Relaxed structures from a DFT study of an adlayer of OH on Mo/N-terminated β-Mo2N(001)

They can include metastable forms and reference structures, such as a clean host or a free molecule. Learned potentials proposed many of the starting structures, and made any amorphous part.

A slab (H12Mo72N36O12), relaxed in rev-vdW-DF2 with the first 72 atoms held:
132
Lattice="12.0037 0 0 -3.0009 9.0027 0 0 0 25" pbc="T T F"
Mo 1.511 1.5 6
Mo 7.512 1.5 6
Mo -1.49 4.501 6
Mo 4.511 4.501 6
Mo 1.51 7.502 6
Mo 7.512 7.502 6
N 0.01 0 6.094
N 6.012 0 6.094
N 3.011 3.001 6.094
N 9.013 3.001 6.094
N 0.01 6.002 6.094
N 6.012 6.002 6.094
Mo 4.511 1.5 6.188
Mo 10.513 1.5 6.188
Mo 1.511 4.501 6.188
Mo 7.512 4.501 6.188
Mo -1.49 7.502 6.188
Mo 4.511 7.502 6.188
Mo 3.011 0 7.997
Mo 9.013 0 7.997
Mo 0.01 3.001 7.997
Mo 6.012 3.001 7.997
Mo 3.011 6.002 7.997
Mo 9.013 6.002 7.997
N 1.511 1.5 8.091
N 7.512 1.5 8.091
N -1.49 4.501 8.091
N 4.511 4.501 8.091
N 1.51 7.502 8.091
N 7.512 7.502 8.091
Mo 0.01 0 8.185
Mo 6.012 0 8.185
Mo 3.011 3.001 8.185
Mo 9.013 3.001 8.185
Mo 0.01 6.002 8.185
Mo 6.012 6.002 8.185
Mo 4.511 1.5 9.993
Mo 10.513 1.5 9.993
Mo 1.511 4.501 9.993
Mo 7.512 4.501 9.993
Mo -1.49 7.502 9.993
Mo 4.511 7.502 9.993
N 3.011 0 10.088
N 9.013 0 10.088
N 0.01 3.001 10.088
N 6.012 3.001 10.088
N 3.011 6.002 10.088
N 9.013 6.002 10.088
Mo 1.511 1.5 10.182
Mo 7.512 1.5 10.182
Mo -1.49 4.501 10.182
Mo 4.511 4.501 10.182
Mo 1.51 7.502 10.182
Mo 7.512 7.502 10.182
Mo 0.01 0 11.99
Mo 6.012 0 11.99
Mo 3.011 3.001 11.99
Mo 9.013 3.001 11.99
Mo 0.01 6.002 11.99
Mo 6.012 6.002 11.99
N 4.511 1.5 12.084
N 10.513 1.5 12.084
N 1.511 4.501 12.084
N 7.512 4.501 12.084
N -1.49 7.502 12.084
N 4.511 7.502 12.084
Mo 3.011 0 12.178
Mo 9.013 0 12.178
Mo 0.01 3.001 12.178
Mo 6.012 3.001 12.178
Mo 3.011 6.002 12.178
Mo 9.013 6.002 12.178
Mo 1.513 1.525 13.947
N 6.03 0.01 14.003
Mo 4.528 4.493 13.963
Mo 1.493 7.481 14.047
N 8.992 8.986 14.008
Mo 7.531 1.489 14.119
N 3.023 2.987 14.139
N 9.031 3.025 14.097
N 0.014 6.009 14.092
N 5.992 5.992 14.114
Mo 4.51 1.468 14.219
Mo 10.516 1.541 14.191
Mo -1.471 4.513 14.206
Mo 1.588 4.5 14.236
Mo 7.55 4.552 14.186
Mo 4.441 7.483 14.219
Mo 7.5 7.502 14.198
Mo -1.517 7.558 14.213
Mo -0.006 8.96 15.932
Mo -0.077 0.286 16.039
N 1.617 1.551 15.976
Mo 6.033 3.066 16.022
N 4.575 4.612 16.035
Mo 3.002 5.984 15.971
Mo 8.938 0.006 16.115
N 7.224 1.264 16.138
Mo 8.714 2.752 16.131
Mo 0.059 3.058 16.101
Mo -0.269 5.776 16.139
Mo 9.014 6.042 16.124
N 1.297 7.305 16.132
Mo 2.771 8.822 16.075
N 10.247 4.239 16.249
Mo 6.198 6.252 16.151
Mo 3.184 2.861 16.311
N 7.684 7.735 16.274
O -0.246 1.535 17.645
O 4.821 2.602 17.61
O 7.403 3.257 17.643
O 9.276 1.402 17.742
O 0.462 4.541 17.674
O -1.545 6.429 17.677
O 5.494 7.562 17.664
O 7.564 5.699 17.753
H 5.046 1.676 17.935
H 7.463 4.219 17.946
O 3.018 5.951 17.926
H -1.301 7.365 17.93
O -0.326 8.809 17.905
O 5.654 0.054 18.034
H 10.807 1.525 17.981
H 4.576 7.43 17.993
O 2.444 2.748 18.13
H 2.344 0.664 18.263
H 2.205 5.514 18.266
H 8.536 1.444 18.382
H -0.227 4.51 18.368
H 7.541 6.398 18.435
H 1.922 8.542 18.434
H 3.184 2.882 18.755

A slab (H13Mo72N36O13), relaxed in rev-vdW-DF2 with the first 72 atoms held:
134
Lattice="12.0037 0 0 -3.0009 9.0027 0 0 0 25" pbc="T T F"
Mo 1.511 1.5 6
Mo 7.512 1.5 6
Mo -1.49 4.501 6
Mo 4.511 4.501 6
Mo 1.51 7.502 6
Mo 7.512 7.502 6
N 0.01 0 6.094
N 6.012 0 6.094
N 3.011 3.001 6.094
N 9.013 3.001 6.094
N 0.01 6.002 6.094
N 6.012 6.002 6.094
Mo 4.511 1.5 6.188
Mo 10.513 1.5 6.188
Mo 1.511 4.501 6.188
Mo 7.512 4.501 6.188
Mo -1.49 7.502 6.188
Mo 4.511 7.502 6.188
Mo 3.011 0 7.997
Mo 9.013 0 7.997
Mo 0.01 3.001 7.997
Mo 6.012 3.001 7.997
Mo 3.011 6.002 7.997
Mo 9.013 6.002 7.997
N 1.511 1.5 8.091
N 7.512 1.5 8.091
N -1.49 4.501 8.091
N 4.511 4.501 8.091
N 1.51 7.502 8.091
N 7.512 7.502 8.091
Mo 0.01 0 8.185
Mo 6.012 0 8.185
Mo 3.011 3.001 8.185
Mo 9.013 3.001 8.185
Mo 0.01 6.002 8.185
Mo 6.012 6.002 8.185
Mo 4.511 1.5 9.993
Mo 10.513 1.5 9.993
Mo 1.511 4.501 9.993
Mo 7.512 4.501 9.993
Mo -1.49 7.502 9.993
Mo 4.511 7.502 9.993
N 3.011 0 10.088
N 9.013 0 10.088
N 0.01 3.001 10.088
N 6.012 3.001 10.088
N 3.011 6.002 10.088
N 9.013 6.002 10.088
Mo 1.511 1.5 10.182
Mo 7.512 1.5 10.182
Mo -1.49 4.501 10.182
Mo 4.511 4.501 10.182
Mo 1.51 7.502 10.182
Mo 7.512 7.502 10.182
Mo 0.01 0 11.99
Mo 6.012 0 11.99
Mo 3.011 3.001 11.99
Mo 9.013 3.001 11.99
Mo 0.01 6.002 11.99
Mo 6.012 6.002 11.99
N 4.511 1.5 12.084
N 10.513 1.5 12.084
N 1.511 4.501 12.084
N 7.512 4.501 12.084
N -1.49 7.502 12.084
N 4.511 7.502 12.084
Mo 3.011 0 12.178
Mo 9.013 0 12.178
Mo 0.01 3.001 12.178
Mo 6.012 3.001 12.178
Mo 3.011 6.002 12.178
Mo 9.013 6.002 12.178
Mo 1.512 1.494 13.909
Mo 7.524 7.523 13.882
N 6.023 0.01 14.009
N -0.008 0.033 14.133
Mo 7.519 1.497 14.127
N 3.002 2.985 14.101
N 9.015 3.026 14.081
N 0.002 6.008 14.087
N 6.014 6.028 14.108
Mo 1.504 7.476 14.077
Mo 4.512 1.458 14.206
Mo 10.51 1.529 14.194
Mo -1.446 4.47 14.167
Mo 1.579 4.539 14.203
Mo 4.535 4.502 14.166
Mo 7.532 4.535 14.194
Mo 4.446 7.491 14.212
Mo -1.522 7.565 14.205
N 1.585 1.466 15.946
N 7.576 7.612 15.888
Mo 0.006 8.959 15.935
Mo 2.94 6.016 15.986
Mo 8.961 6.019 16.01
Mo 9.001 0.025 16.063
Mo 8.712 2.769 16.12
Mo 3.265 3.008 16.131
Mo 6.024 2.997 16.105
Mo -0.337 5.803 16.142
Mo 5.964 6.055 16.127
Mo 2.775 8.824 16.096
N 7.239 1.25 16.156
N 10.329 4.146 16.18
N 1.288 7.284 16.154
Mo 11.882 0.196 16.279
N 4.556 4.625 16.29
Mo 0.323 3.142 16.398
O 4.69 2.503 17.628
O 7.49 5.768 17.605
O -1.725 6.299 17.619
O 5.553 7.556 17.59
O 9.287 1.418 17.729
O -0.278 1.709 17.744
O 2.015 3.066 17.749
O 7.427 3.272 17.691
O 0.222 4.698 17.835
O -0.084 8.887 17.932
H 4.886 1.593 17.969
H 10.73 1.702 17.971
H 7.464 4.239 17.955
O 2.902 5.872 17.965
H -1.911 7.217 17.971
H 4.645 7.535 17.966
O 2.645 8.963 18.05
O 8.834 8.31 18.093
H 2.084 3.942 18.204
H 7.544 6.572 18.173
H 2.525 0.701 18.301
H 8.54 1.479 18.36
H -0.606 4.731 18.36
H 2.175 6.379 18.369
H 1.751 8.668 18.361
H 11.883 0.01 18.769

A slab (H13Mo72N36O13), relaxed in rev-vdW-DF2 with the first 72 atoms held:
134
Lattice="12.0037 0 0 -3.0009 9.0027 0 0 0 25" pbc="T T F"
Mo 1.511 1.5 6
Mo 7.512 1.5 6
Mo -1.49 4.501 6
Mo 4.511 4.501 6
Mo 1.51 7.502 6
Mo 7.512 7.502 6
N 0.01 0 6.094
N 6.012 0 6.094
N 3.011 3.001 6.094
N 9.013 3.001 6.094
N 0.01 6.002 6.094
N 6.012 6.002 6.094
Mo 4.511 1.5 6.188
Mo 10.513 1.5 6.188
Mo 1.511 4.501 6.188
Mo 7.512 4.501 6.188
Mo -1.49 7.502 6.188
Mo 4.511 7.502 6.188
Mo 3.011 0 7.997
Mo 9.013 0 7.997
Mo 0.01 3.001 7.997
Mo 6.012 3.001 7.997
Mo 3.011 6.002 7.997
Mo 9.013 6.002 7.997
N 1.511 1.5 8.091
N 7.512 1.5 8.091
N -1.49 4.501 8.091
N 4.511 4.501 8.091
N 1.51 7.502 8.091
N 7.512 7.502 8.091
Mo 0.01 0 8.185
Mo 6.012 0 8.185
Mo 3.011 3.001 8.185
Mo 9.013 3.001 8.185
Mo 0.01 6.002 8.185
Mo 6.012 6.002 8.185
Mo 4.511 1.5 9.993
Mo 10.513 1.5 9.993
Mo 1.511 4.501 9.993
Mo 7.512 4.501 9.993
Mo -1.49 7.502 9.993
Mo 4.511 7.502 9.993
N 3.011 0 10.088
N 9.013 0 10.088
N 0.01 3.001 10.088
N 6.012 3.001 10.088
N 3.011 6.002 10.088
N 9.013 6.002 10.088
Mo 1.511 1.5 10.182
Mo 7.512 1.5 10.182
Mo -1.49 4.501 10.182
Mo 4.511 4.501 10.182
Mo 1.51 7.502 10.182
Mo 7.512 7.502 10.182
Mo 0.01 0 11.99
Mo 6.012 0 11.99
Mo 3.011 3.001 11.99
Mo 9.013 3.001 11.99
Mo 0.01 6.002 11.99
Mo 6.012 6.002 11.99
N 4.511 1.5 12.084
N 10.513 1.5 12.084
N 1.511 4.501 12.084
N 7.512 4.501 12.084
N -1.49 7.502 12.084
N 4.511 7.502 12.084
Mo 3.011 0 12.178
Mo 9.013 0 12.178
Mo 0.01 3.001 12.178
Mo 6.012 3.001 12.178
Mo 3.011 6.002 12.178
Mo 9.013 6.002 12.178
Mo 1.52 1.49 13.902
Mo 7.526 7.523 13.878
N 6.017 0.013 14.013
N -0.007 0.036 14.127
Mo 7.519 1.505 14.121
N 3.003 2.993 14.095
N 9.016 3.03 14.078
N -0.002 6.013 14.089
N 6.013 6.033 14.119
Mo 1.503 7.471 14.073
Mo 4.51 1.451 14.205
Mo 10.515 1.535 14.198
Mo -1.444 4.472 14.166
Mo 1.566 4.542 14.2
Mo 4.538 4.496 14.181
Mo 7.517 4.527 14.197
Mo 4.45 7.491 14.221
Mo -1.518 7.57 14.203
N 1.588 1.484 15.933
N 7.594 7.607 15.884
Mo 0.019 8.975 15.93
Mo 2.931 6.001 15.999
Mo 8.968 6.014 16.008
Mo 9.028 0.009 16.057
N 7.267 1.244 16.145
Mo 8.714 2.773 16.115
Mo 6.008 2.947 16.11
Mo 3.252 3.027 16.121
Mo 5.951 6.046 16.138
Mo 2.829 8.808 16.09
N 10.322 4.162 16.177
Mo -0.333 5.826 16.153
N 1.3 7.3 16.163
Mo 11.901 0.202 16.265
N 4.573 4.608 16.317
Mo 0.297 3.166 16.386
O 4.609 2.395 17.619
O 7.486 5.742 17.601
O -1.736 6.31 17.622
O 5.598 7.568 17.59
O 9.323 1.435 17.718
O -0.248 1.714 17.735
O 2 3.128 17.722
O 7.408 3.233 17.709
O 0.181 4.695 17.842
O 2.983 0.059 17.915
H 4.417 1.468 17.906
H 4.67 7.66 17.925
H 10.759 1.703 17.964
H 7.438 4.201 17.968
O 2.853 5.844 17.958
H -1.96 7.224 17.977
O 8.867 8.322 18.09
O 3.008 8.674 18.058
H 2.376 0.757 18.232
H 2.061 4.015 18.163
H 7.527 6.539 18.178
H 8.601 1.532 18.37
H -0.655 4.74 18.353
H 2.34 6.563 18.38
H 6.305 0.478 18.518
H 11.917 0.02 18.767

A slab (H13Mo72N36O13), relaxed in rev-vdW-DF2 with the first 72 atoms held:
134
Lattice="12.0037 0 0 -3.0009 9.0027 0 0 0 25" pbc="T T F"
Mo 1.511 1.5 6
Mo 7.512 1.5 6
Mo -1.49 4.501 6
Mo 4.511 4.501 6
Mo 1.51 7.502 6
Mo 7.512 7.502 6
N 0.01 0 6.094
N 6.012 0 6.094
N 3.011 3.001 6.094
N 9.013 3.001 6.094
N 0.01 6.002 6.094
N 6.012 6.002 6.094
Mo 4.511 1.5 6.188
Mo 10.513 1.5 6.188
Mo 1.511 4.501 6.188
Mo 7.512 4.501 6.188
Mo -1.49 7.502 6.188
Mo 4.511 7.502 6.188
Mo 3.011 0 7.997
Mo 9.013 0 7.997
Mo 0.01 3.001 7.997
Mo 6.012 3.001 7.997
Mo 3.011 6.002 7.997
Mo 9.013 6.002 7.997
N 1.511 1.5 8.091
N 7.512 1.5 8.091
N -1.49 4.501 8.091
N 4.511 4.501 8.091
N 1.51 7.502 8.091
N 7.512 7.502 8.091
Mo 0.01 0 8.185
Mo 6.012 0 8.185
Mo 3.011 3.001 8.185
Mo 9.013 3.001 8.185
Mo 0.01 6.002 8.185
Mo 6.012 6.002 8.185
Mo 4.511 1.5 9.993
Mo 10.513 1.5 9.993
Mo 1.511 4.501 9.993
Mo 7.512 4.501 9.993
Mo -1.49 7.502 9.993
Mo 4.511 7.502 9.993
N 3.011 0 10.088
N 9.013 0 10.088
N 0.01 3.001 10.088
N 6.012 3.001 10.088
N 3.011 6.002 10.088
N 9.013 6.002 10.088
Mo 1.511 1.5 10.182
Mo 7.512 1.5 10.182
Mo -1.49 4.501 10.182
Mo 4.511 4.501 10.182
Mo 1.51 7.502 10.182
Mo 7.512 7.502 10.182
Mo 0.01 0 11.99
Mo 6.012 0 11.99
Mo 3.011 3.001 11.99
Mo 9.013 3.001 11.99
Mo 0.01 6.002 11.99
Mo 6.012 6.002 11.99
N 4.511 1.5 12.084
N 10.513 1.5 12.084
N 1.511 4.501 12.084
N 7.512 4.501 12.084
N -1.49 7.502 12.084
N 4.511 7.502 12.084
Mo 3.011 0 12.178
Mo 9.013 0 12.178
Mo 0.01 3.001 12.178
Mo 6.012 3.001 12.178
Mo 3.011 6.002 12.178
Mo 9.013 6.002 12.178
N 0.015 0.004 14.007
Mo 1.476 1.518 14
Mo 7.478 1.524 14.013
N 3.02 3.014 14.034
N 9.029 3.006 14.005
Mo 1.528 7.499 13.952
Mo 7.531 7.496 13.979
N 6.015 0.004 14.064
Mo -1.479 4.512 14.144
N 0.028 6.009 14.092
N 6.034 5.994 14.144
Mo 4.449 1.482 14.223
Mo 1.51 4.476 14.211
Mo 4.498 4.517 14.204
Mo 7.566 4.51 14.237
Mo 4.587 7.525 14.194
Mo 10.522 1.505 14.268
Mo -1.499 7.496 14.266
Mo 3 0.031 15.944
Mo 6.039 8.975 15.944
Mo -0.005 2.991 16.029
Mo 8.984 6.04 15.98
Mo 2.976 6.15 16.018
N 1.417 7.563 15.983
N 1.454 1.507 16.078
N 7.58 1.505 16.053
Mo 6.019 2.94 16.1
Mo 9.067 2.993 16.107
N 7.483 7.461 16.062
Mo -2.969 8.957 16.12
Mo 3.051 9.002 16.111
Mo 3.003 2.975 16.165
Mo 0 5.85 16.209
Mo 5.966 5.756 16.239
N 4.381 4.481 16.314
N 10.476 4.498 16.258
O 1.703 5.22 17.397
O 5.689 1.433 17.608
O 6.578 4.214 17.65
O 3.3 7.536 17.607
O 3.053 0.075 17.89
O 9.024 0.111 17.883
H 4.804 1.427 18.038
O -0.126 2.717 17.966
O 3.103 2.694 18.048
O 9.086 2.837 18.044
H 7.493 4.153 18.013
O 8.986 6.055 17.972
O -0.393 6.422 18.045
H 4.208 7.348 17.991
O -2.993 8.987 18.008
O 5.663 6.542 18.099
H -0.073 8.152 18.244
H -0.008 0.924 18.347
H 8.883 1.908 18.333
H 10.989 2.979 18.315
H 1.587 5.633 18.282
H -1.369 6.312 18.25
H 8.567 6.858 18.344
H 6.116 8.225 18.311
H 2.756 1.817 18.35
H 5.721 5.808 18.741

A slab (H14Mo72N36O14), relaxed in rev-vdW-DF2 with the first 72 atoms held:
136
Lattice="12.0037 0 0 -3.0009 9.0027 0 0 0 25" pbc="T T F"
Mo 1.511 1.5 6
Mo 7.512 1.5 6
Mo -1.49 4.501 6
Mo 4.511 4.501 6
Mo 1.51 7.502 6
Mo 7.512 7.502 6
N 0.01 0 6.094
N 6.012 0 6.094
N 3.011 3.001 6.094
N 9.013 3.001 6.094
N 0.01 6.002 6.094
N 6.012 6.002 6.094
Mo 4.511 1.5 6.188
Mo 10.513 1.5 6.188
Mo 1.511 4.501 6.188
Mo 7.512 4.501 6.188
Mo -1.49 7.502 6.188
Mo 4.511 7.502 6.188
Mo 3.011 0 7.997
Mo 9.013 0 7.997
Mo 0.01 3.001 7.997
Mo 6.012 3.001 7.997
Mo 3.011 6.002 7.997
Mo 9.013 6.002 7.997
N 1.511 1.5 8.091
N 7.512 1.5 8.091
N -1.49 4.501 8.091
N 4.511 4.501 8.091
N 1.51 7.502 8.091
N 7.512 7.502 8.091
Mo 0.01 0 8.185
Mo 6.012 0 8.185
Mo 3.011 3.001 8.185
Mo 9.013 3.001 8.185
Mo 0.01 6.002 8.185
Mo 6.012 6.002 8.185
Mo 4.511 1.5 9.993
Mo 10.513 1.5 9.993
Mo 1.511 4.501 9.993
Mo 7.512 4.501 9.993
Mo -1.49 7.502 9.993
Mo 4.511 7.502 9.993
N 3.011 0 10.088
N 9.013 0 10.088
N 0.01 3.001 10.088
N 6.012 3.001 10.088
N 3.011 6.002 10.088
N 9.013 6.002 10.088
Mo 1.511 1.5 10.182
Mo 7.512 1.5 10.182
Mo -1.49 4.501 10.182
Mo 4.511 4.501 10.182
Mo 1.51 7.502 10.182
Mo 7.512 7.502 10.182
Mo 0.01 0 11.99
Mo 6.012 0 11.99
Mo 3.011 3.001 11.99
Mo 9.013 3.001 11.99
Mo 0.01 6.002 11.99
Mo 6.012 6.002 11.99
N 4.511 1.5 12.084
N 10.513 1.5 12.084
N 1.511 4.501 12.084
N 7.512 4.501 12.084
N -1.49 7.502 12.084
N 4.511 7.502 12.084
Mo 3.011 0 12.178
Mo 9.013 0 12.178
Mo 0.01 3.001 12.178
Mo 6.012 3.001 12.178
Mo 3.011 6.002 12.178
Mo 9.013 6.002 12.178
Mo 4.52 4.496 13.869
Mo 7.512 7.503 13.877
N 6.027 0.008 13.999
Mo 1.503 1.508 13.96
Mo 1.487 7.491 13.988
N 11.986 0.028 14.132
Mo 7.501 1.492 14.106
N 3.042 2.989 14.127
N 9.003 3.038 14.081
Mo -1.472 4.513 14.129
N 0.022 6.018 14.058
Mo 4.476 1.421 14.222
Mo 10.501 1.538 14.206
Mo 1.57 4.487 14.182
Mo 7.52 4.573 14.206
N 5.992 6.013 14.225
Mo -1.513 7.583 14.2
Mo 4.465 7.484 14.273
N 4.417 4.553 15.885
Mo 3.002 6.043 15.913
N 7.546 7.626 15.882
Mo 0.019 8.94 15.943
N 1.574 1.482 16.028
Mo 0.039 3.04 16.004
Mo 9.088 6.075 15.984
Mo 9 0.074 16.055
Mo 8.701 2.789 16.11
Mo -0.224 5.769 16.08
N 1.356 7.34 16.062
Mo 2.868 8.887 16.111
N 7.186 1.392 16.159
N 10.275 4.262 16.172
Mo 11.889 0.172 16.269
Mo 3.091 2.839 16.252
Mo 6.163 6.102 16.344
Mo 5.98 3.398 16.454
O -0.281 1.777 17.606
O 4.739 2.24 17.646
O 0.45 4.49 17.63
O -1.475 6.37 17.601
O 9.289 1.432 17.715
O 7.867 5.896 17.677
O 5.676 7.715 17.671
O 7.582 3.375 17.775
H 10.759 1.749 17.917
O 5.569 4.903 17.912
O 3.147 6.013 17.882
H -1.295 7.301 17.897
O -0.155 8.761 17.9
O 2.668 3.316 18.047
H 1.867 3.914 18.124
H 7.727 4.324 18.072
H 4.6 5.161 18.067
O 8.701 8.349 18.119
O 2.783 8.733 18.068
H 8.12 6.732 18.169
H 8.546 1.496 18.349
H -0.27 4.501 18.294
H 3.112 6.914 18.284
H 6.407 7.881 18.303
H 0.713 8.534 18.302
H 4.357 2.695 18.434
H 5.654 0.621 18.454
H 11.916 0.019 18.791

A slab (H14Mo72N36O14), relaxed in rev-vdW-DF2 with the first 72 atoms held:
136
Lattice="12.0037 0 0 -3.0009 9.0027 0 0 0 25" pbc="T T F"
Mo 1.511 1.5 6
Mo 7.512 1.5 6
Mo -1.49 4.501 6
Mo 4.511 4.501 6
Mo 1.51 7.502 6
Mo 7.512 7.502 6
N 0.01 0 6.094
N 6.012 0 6.094
N 3.011 3.001 6.094
N 9.013 3.001 6.094
N 0.01 6.002 6.094
N 6.012 6.002 6.094
Mo 4.511 1.5 6.188
Mo 10.513 1.5 6.188
Mo 1.511 4.501 6.188
Mo 7.512 4.501 6.188
Mo -1.49 7.502 6.188
Mo 4.511 7.502 6.188
Mo 3.011 0 7.997
Mo 9.013 0 7.997
Mo 0.01 3.001 7.997
Mo 6.012 3.001 7.997
Mo 3.011 6.002 7.997
Mo 9.013 6.002 7.997
N 1.511 1.5 8.091
N 7.512 1.5 8.091
N -1.49 4.501 8.091
N 4.511 4.501 8.091
N 1.51 7.502 8.091
N 7.512 7.502 8.091
Mo 0.01 0 8.185
Mo 6.012 0 8.185
Mo 3.011 3.001 8.185
Mo 9.013 3.001 8.185
Mo 0.01 6.002 8.185
Mo 6.012 6.002 8.185
Mo 4.511 1.5 9.993
Mo 10.513 1.5 9.993
Mo 1.511 4.501 9.993
Mo 7.512 4.501 9.993
Mo -1.49 7.502 9.993
Mo 4.511 7.502 9.993
N 3.011 0 10.088
N 9.013 0 10.088
N 0.01 3.001 10.088
N 6.012 3.001 10.088
N 3.011 6.002 10.088
N 9.013 6.002 10.088
Mo 1.511 1.5 10.182
Mo 7.512 1.5 10.182
Mo -1.49 4.501 10.182
Mo 4.511 4.501 10.182
Mo 1.51 7.502 10.182
Mo 7.512 7.502 10.182
Mo 0.01 0 11.99
Mo 6.012 0 11.99
Mo 3.011 3.001 11.99
Mo 9.013 3.001 11.99
Mo 0.01 6.002 11.99
Mo 6.012 6.002 11.99
N 4.511 1.5 12.084
N 10.513 1.5 12.084
N 1.511 4.501 12.084
N 7.512 4.501 12.084
N -1.49 7.502 12.084
N 4.511 7.502 12.084
Mo 3.011 0 12.178
Mo 9.013 0 12.178
Mo 0.01 3.001 12.178
Mo 6.012 3.001 12.178
Mo 3.011 6.002 12.178
Mo 9.013 6.002 12.178
Mo 4.519 4.498 13.863
Mo 7.506 7.507 13.883
N 6.03 0.009 14.004
Mo 1.504 1.504 13.98
Mo 1.489 7.494 13.992
N 11.984 0.023 14.132
Mo 7.507 1.492 14.105
N 3.043 2.99 14.114
N 9.01 3.035 14.079
Mo -1.47 4.514 14.129
N 0.023 6.021 14.061
Mo 4.477 1.417 14.224
Mo 10.509 1.539 14.204
Mo 1.565 4.489 14.179
Mo 7.522 4.567 14.204
N 5.996 6.006 14.219
Mo -1.512 7.576 14.203
Mo 4.475 7.489 14.265
N 4.429 4.553 15.879
Mo 2.997 6.033 15.896
N 7.535 7.621 15.892
Mo 0.039 8.949 15.941
N 1.581 1.472 16.049
Mo 0.039 3.042 16.003
Mo 9.072 6.081 15.999
Mo 9.005 0.064 16.063
Mo 8.715 2.79 16.11
Mo -0.225 5.775 16.084
N 1.362 7.342 16.068
Mo 2.888 8.884 16.127
N 7.211 1.383 16.156
Mo 3.098 2.837 16.229
N 10.282 4.265 16.169
Mo 11.916 0.168 16.265
Mo 6.139 6.082 16.341
Mo 6.003 3.385 16.431
O 4.727 2.203 17.538
O -0.298 1.788 17.603
O 0.457 4.489 17.629
O -1.49 6.351 17.603
O 9.288 1.443 17.715
O 7.827 5.917 17.677
O 5.707 7.695 17.678
O 7.591 3.386 17.762
H 10.732 1.759 17.899
O 5.563 4.862 17.915
O 3.114 5.979 17.863
H -1.408 7.276 17.941
O -0.011 8.805 17.948
O 2.666 3.23 18.065
H 1.872 3.833 18.144
H 7.718 4.335 18.066
H 4.594 5.074 18.078
H 4.813 7.689 18.08
O 8.868 8.361 18.1
O 2.857 8.656 18.075
H 7.978 6.771 18.172
H 2.889 6.869 18.24
H -0.265 4.497 18.29
H 2.599 0.601 18.354
H 8.559 1.489 18.366
H 4.433 2.581 18.399
H 1.927 8.798 18.387
H 11.784 0.058 18.773

A slab (H14Mo72N36O14), relaxed in rev-vdW-DF2 with the first 72 atoms held:
136
Lattice="12.0037 0 0 -3.0009 9.0027 0 0 0 25" pbc="T T F"
Mo 1.511 1.5 6
Mo 7.512 1.5 6
Mo -1.49 4.501 6
Mo 4.511 4.501 6
Mo 1.51 7.502 6
Mo 7.512 7.502 6
N 0.01 0 6.094
N 6.012 0 6.094
N 3.011 3.001 6.094
N 9.013 3.001 6.094
N 0.01 6.002 6.094
N 6.012 6.002 6.094
Mo 4.511 1.5 6.188
Mo 10.513 1.5 6.188
Mo 1.511 4.501 6.188
Mo 7.512 4.501 6.188
Mo -1.49 7.502 6.188
Mo 4.511 7.502 6.188
Mo 3.011 0 7.997
Mo 9.013 0 7.997
Mo 0.01 3.001 7.997
Mo 6.012 3.001 7.997
Mo 3.011 6.002 7.997
Mo 9.013 6.002 7.997
N 1.511 1.5 8.091
N 7.512 1.5 8.091
N -1.49 4.501 8.091
N 4.511 4.501 8.091
N 1.51 7.502 8.091
N 7.512 7.502 8.091
Mo 0.01 0 8.185
Mo 6.012 0 8.185
Mo 3.011 3.001 8.185
Mo 9.013 3.001 8.185
Mo 0.01 6.002 8.185
Mo 6.012 6.002 8.185
Mo 4.511 1.5 9.993
Mo 10.513 1.5 9.993
Mo 1.511 4.501 9.993
Mo 7.512 4.501 9.993
Mo -1.49 7.502 9.993
Mo 4.511 7.502 9.993
N 3.011 0 10.088
N 9.013 0 10.088
N 0.01 3.001 10.088
N 6.012 3.001 10.088
N 3.011 6.002 10.088
N 9.013 6.002 10.088
Mo 1.511 1.5 10.182
Mo 7.512 1.5 10.182
Mo -1.49 4.501 10.182
Mo 4.511 4.501 10.182
Mo 1.51 7.502 10.182
Mo 7.512 7.502 10.182
Mo 0.01 0 11.99
Mo 6.012 0 11.99
Mo 3.011 3.001 11.99
Mo 9.013 3.001 11.99
Mo 0.01 6.002 11.99
Mo 6.012 6.002 11.99
N 4.511 1.5 12.084
N 10.513 1.5 12.084
N 1.511 4.501 12.084
N 7.512 4.501 12.084
N -1.49 7.502 12.084
N 4.511 7.502 12.084
Mo 3.011 0 12.178
Mo 9.013 0 12.178
Mo 0.01 3.001 12.178
Mo 6.012 3.001 12.178
Mo 3.011 6.002 12.178
Mo 9.013 6.002 12.178
Mo 1.503 1.499 13.924
Mo 4.511 4.496 13.885
Mo 7.513 7.505 13.873
N 6.025 0.004 14.003
Mo 1.488 7.485 14.044
N 11.977 0.039 14.14
Mo 7.506 1.49 14.108
N 3.023 2.983 14.061
N 8.994 3.041 14.074
N 0.012 6.002 14.053
Mo 4.455 1.395 14.209
Mo 10.482 1.545 14.214
Mo -1.444 4.477 14.153
Mo 1.589 4.525 14.194
Mo 7.529 4.588 14.207
N 5.989 6.014 14.223
Mo -1.532 7.588 14.192
Mo 4.462 7.482 14.26
N 4.426 4.574 15.9
Mo 2.989 6.033 15.916
N 7.534 7.641 15.876
Mo -0.01 8.953 15.913
N 1.536 1.437 15.959
Mo 9.053 6.083 15.982
Mo 8.971 0.111 16.059
Mo 8.696 2.84 16.116
Mo 3.156 2.894 16.11
Mo -0.234 5.829 16.104
N 1.343 7.348 16.13
Mo 2.819 8.907 16.113
N 7.175 1.413 16.165
N 10.327 4.238 16.189
Mo 11.826 0.202 16.301
Mo 6.151 6.13 16.336
Mo 0.274 3.145 16.381
Mo 5.996 3.415 16.482
O -1.541 6.46 17.571
O 9.254 1.449 17.727
O -0.317 1.721 17.745
O 4.524 2.576 17.708
O 1.946 2.998 17.75
O 7.851 5.929 17.672
O 5.597 7.733 17.65
O 7.591 3.395 17.806
O 0.274 4.717 17.803
O 5.605 4.951 17.904
O 3.077 5.79 17.915
H -1.408 7.393 17.877
O -0.182 8.843 17.937
H 4.792 1.648 17.962
H 10.692 1.723 17.971
O 5.541 0.055 18.052
H 7.711 4.345 18.103
H 4.625 5.124 18.085
O 8.609 8.332 18.143
H 2.034 3.869 18.209
H 8.086 6.785 18.152
H 2.455 0.671 18.308
H 8.499 1.541 18.344
H -0.541 4.815 18.34
H 6.295 7.891 18.321
H 1.634 8.736 18.307
H 2.953 6.621 18.415
H 11.7 0.017 18.828
